Relaxed surfaces of CsRb2LuTe3 (C2/m)

Miller indices refer to the conventional cell with roughly a = 10.0 Å, b = 16.0 Å, c = 9.1 Å, beta = 101.0°. A slab's termination, or an adsorbate's site, needn't be the most stable one. Unless it was free, the lattice is the bulk crystal's, which may come from another functional.

A (11-1) slab (4 Cs, 4 Lu, 8 Rb and 12 Te atoms), relaxed in r2SCAN:
28
Lattice="9.3405 0 0 4.4518 11.3377 0 0 0 27.3021" pbc="T T F"
Te 5.602 7.682 8.319
Cs 7.755 4.399 8.358
Rb 3.212 2.497 8.7
Rb 11.127 9.4 8.96
Te 9.191 1 9.162
Te 10.837 5.757 9.822
Lu 5.74 10.046 10.013
Lu 4.142 6.498 10.527
Te 8.312 10.829 10.938
Te 5.498 4.203 11.5
Rb 8.085 7.061 12.019
Rb 2.012 2.823 12.054
Te 4.254 8.862 12.24
Cs 7.007 0.895 12.497
Cs 6.785 10.442 14.805
Te 9.539 2.475 15.062
Rb 11.78 8.515 15.248
Rb 5.707 4.277 15.283
Te 8.294 7.135 15.802
Te 5.48 0.509 16.364
Lu 9.65 4.839 16.775
Lu 8.052 1.292 17.289
Te 2.956 5.581 17.48
Te 4.601 10.338 18.14
Rb 2.665 1.937 18.342
Rb 10.58 8.841 18.602
Cs 6.037 6.939 18.945
Te 8.191 3.655 18.983

A (110) slab (4 Cs, 4 Lu, 8 Rb and 12 Te atoms), relaxed in r2SCAN:
28
Lattice="9.0602 0 0 0.9321 9.2939 0 0 0 32.3437" pbc="T T F"
Te 4.338 4.581 8.377
Rb 1.843 7.076 8.582
Rb 5.981 1.913 10.263
Lu 5.393 6.073 10.503
Cs 1.815 2.842 10.658
Te 4.338 8.713 10.734
Te 8.288 5.808 11.015
Te 4.547 4.656 12.936
Te 8.215 1.624 13.307
Lu 7.395 4.339 13.394
Cs 1.825 7.554 13.484
Rb 6.327 8.406 14.047
Rb 2.399 3.191 15.334
Te 8.308 5.556 15.781
Te 3.549 8.933 16.563
Rb 8.526 2.005 17.01
Rb 5.53 6.084 18.297
Lu 3.529 0.857 18.949
Cs 0.971 6.935 18.86
Te 2.71 3.571 19.037
Te 6.378 0.54 19.408
Te 3.568 8.682 21.329
Te 7.518 5.777 21.61
Cs 9.109 2.354 21.686
Lu 6.463 8.417 21.841
Rb 4.943 3.282 22.081
Rb 0.954 7.414 23.762
Te 6.586 0.614 23.967

A (001) slab (4 Cs, 4 Lu, 8 Rb and 12 Te atoms), relaxed in r2SCAN:
28
Lattice="9.3405 0 0 -3.9846 8.4479 0 0 0 34.1829" pbc="T T F"
Cs 6.817 1.212 8.555
Rb 2.018 3.256 9.817
Te 1.512 6.735 10.358
Te 5.419 4.017 10.467
Te 0.339 0.356 10.928
Lu 4.134 6.382 11.394
Rb -1.256 5.713 12.572
Rb 5.655 1.192 12.85
Lu 0.366 0.571 13.858
Te 4.157 6.611 14.304
Te -0.972 2.778 15.01
Te 2.89 0.254 15.093
Rb 2.483 3.925 15.908
Cs 6.089 0.074 17.128
Cs -2.541 5.522 17.055
Rb 1.064 1.671 18.275
Te 0.658 5.342 19.09
Te 4.52 2.818 19.173
Te 4.747 7.433 19.879
Lu 3.181 5.024 20.325
Rb 7.234 4.404 21.333
Rb 0.819 8.331 21.611
Lu 4.769 7.662 22.789
Te 3.209 5.24 23.255
Te 7.469 1.579 23.716
Te -1.949 7.308 23.825
Rb 1.53 2.34 24.366
Cs 6.071 4.383 25.628

A (22-1) slab (6 Cs, 6 Lu, 12 Rb and 18 Te atoms), relaxed in r2SCAN with the first 18 atoms held:
42
Lattice="9.3405 0 0 3.5477 18.6617 0 0 0 29.6312" pbc="T T F"
Te 3.269 15.876 12.386
Rb 7.241 14.013 12.747
Rb 5.647 4.648 12.855
Te 9.619 2.786 13.215
Te 4.548 11.299 13.382
Lu 9.701 5.604 13.966
Rb 10.405 10.126 14.223
Cs 5.901 18.214 14.224
Te 2.925 6.617 14.594
Te 5.511 1.448 15.037
Cs 6.083 8.512 15.407
Rb 10.92 16.6 15.408
Lu 8.076 2.46 15.665
Te 7.436 15.427 16.249
Te 8.157 5.278 16.416
Rb 2.79 3.416 16.776
Rb 4.743 12.713 16.885
Te 8.715 10.85 17.245
Te 12.488 17.95 8.396
Rb 10.014 15.249 8.986
Te 4.766 13.352 9.19
Rb 1.826 1.55 9.842
Lu 4.772 16.185 9.883
Cs 6.815 10.318 10.327
Te 7.311 17.262 10.672
Te 9.943 12.043 11.098
Rb 2.313 8.735 11.252
Cs 6.982 0.276 11.467
Lu 3.209 13.073 11.605
Te 8.309 7.319 12.192
Te 9.468 0.745 17.439
Lu 8.775 13.653 18.026
Cs 10.795 7.788 18.164
Rb 9.671 17.991 18.379
Te 11.381 14.683 18.533
Te 4.673 9.464 18.959
Cs 5.169 16.408 19.304
Lu 7.212 10.541 19.748
Rb 6.611 6.514 19.789
Te 7.218 13.374 20.441
Rb 11.311 11.477 20.645
Te 8.836 8.776 21.235
